Relaxed crystal structures

TlIrOCl4 (C2/m), relaxed in vdW-DF3-opt2:
{"group": "C2/m", "cell": {"a": 11.816, "b": 3.708, "c": 7.399, "beta": 109.73}, "sites": [["Tl", "2a", 0, 0, 0], ["Ir", "2d", 0, 0.5, 0.5], ["O", "2c", 0, 0, 0.5], ["Cl", "4i", 0.3473, 0, 0.1951], ["Cl", "4i", 0.3579, 0, 0.6579]]}

TaOCl2 (C2/m), relaxed in vdW-DF3-opt2:
{"group": "C2/m", "cell": {"a": 12.902, "b": 3.85, "c": 6.654, "beta": 105.6}, "sites": [["Ta", "4i", -0.0002, 0, 0.219], ["O", "4i", -0.0017, 0.5, 0.2302], ["Cl", "4i", 0.1574, 0, 0.0836], ["Cl", "4i", 0.1361, 0, 0.5696]]}

InOCl (Pmmn), relaxed in vdW-DF3-opt2:
{"group": "Pmmn", "origin": 2, "cell": {"a": 3.554, "b": 4.102, "c": 8.058}, "sites": [["In", "2b", 0.25, 0.75, 0.1251], ["O", "2a", 0.25, 0.25, 0.0457], ["Cl", "2a", 0.25, 0.25, 0.6503]]}

TlOCl (Pmmn), relaxed in vdW-DF3-opt2:
{"group": "Pmmn", "origin": 2, "cell": {"a": 3.712, "b": 4.249, "c": 8.087}, "sites": [["Tl", "2b", 0.25, 0.75, 0.1335], ["O", "2a", 0.25, 0.25, 0.0449], ["Cl", "2a", 0.25, 0.25, 0.6371]]}

YOCl (R-3m), relaxed in vdW-DF3-opt2:
{"group": "R-3m", "cell": {"a": 3.781, "c": 27.671}, "sites": [["Y", "6c", 0, 0, 0.115], ["O", "6c", 0, 0, 0.1973], ["Cl", "6c", 0, 0, 0.3859]]}

Tl2OCl3 (P-3m1), relaxed in vdW-DF3-opt2:
{"group": "P-3m1", "cell": {"a": 7.471, "c": 6.032}, "sites": [["Tl", "1a", 0, 0, 0], ["Tl", "3e", 0.5, 0, 0], ["O", "2d", "1/3", "2/3", -0.1223], ["Cl", "6i", 0.1775, -0.1775, 0.2968]]}

MoO2Cl2 (Fmm2), relaxed in vdW-DF3-opt2:
{"group": "Fmm2", "cell": {"a": 13.661, "b": 5.495, "c": 5.526}, "sites": [["Mo", "4a", 0, 0, 0], ["O", "8c", 0, 0.2455, 0.1986], ["Cl", "8d", 0.1642, 0, -0.0912]]}

WOSCl2 (Imm2), relaxed in vdW-DF3-opt2:
{"group": "Imm2", "cell": {"a": 3.753, "b": 10.712, "c": 5.841}, "sites": [["W", "2a", 0, 0, 0], ["O", "2b", 0, 0.5, 0.456], ["S", "2a", 0, 0, 0.3634], ["Cl", "4d", 0, 0.2027, 0.8771]]}

TcOCl2F (Immm), relaxed in vdW-DF3-opt2:
{"group": "Immm", "cell": {"a": 3.682, "b": 4.016, "c": 13.729}, "sites": [["Tc", "2a", 0, 0, 0], ["O", "2b", 0, 0.5, 0.5], ["Cl", "4i", 0, 0, 0.167], ["F", "2d", 0.5, 0, 0.5]]}

TaTcO4Cl4 (Cmm2), relaxed in r2SCAN+rVV10:
{"group": "Cmm2", "cell": {"a": 13.986, "b": 5.426, "c": 5.43}, "sites": [["Tc", "2a", 0, 0, 0], ["Ta", "2b", 0, 0.5, 0.5122], ["O", "4e", 0, 0.2404, 0.2098], ["O", "4e", 0, 0.2423, 0.7288], ["Cl", "4d", 0.1622, 0, 0.9514], ["Cl", "4d", 0.3365, 0, 0.4193]]}

TaTcO4Cl4 (Cmm2), no spin, relaxed in vdW-DF3-opt2:
{"group": "Cmm2", "cell": {"a": 13.949, "b": 5.441, "c": 5.439}, "sites": [["Tc", "2a", 0, 0, 0], ["Ta", "2b", 0, 0.5, 0.511], ["O", "4e", 0, 0.2411, 0.2134], ["O", "4e", 0, 0.2426, 0.7312], ["Cl", "4d", 0.1635, 0, 0.9545], ["Cl", "4d", 0.3349, 0, 0.4226]]}

TaTcO4Cl4 (Amm2), relaxed in vdW-DF3-opt2:
{"group": "Amm2", "cell": {"a": 5.444, "b": 13.879, "c": 5.439}, "sites": [["Tc", "2a", 0, 0, 0], ["Ta", "2b", 0.5, 0, 0.5106], ["O", "4c", 0.2409, 0, 0.2132], ["O", "4c", 0.2425, 0, 0.7306], ["Cl", "4d", 0, 0.1645, 0.9566], ["Cl", "4e", 0.5, 0.1655, 0.4169]]}
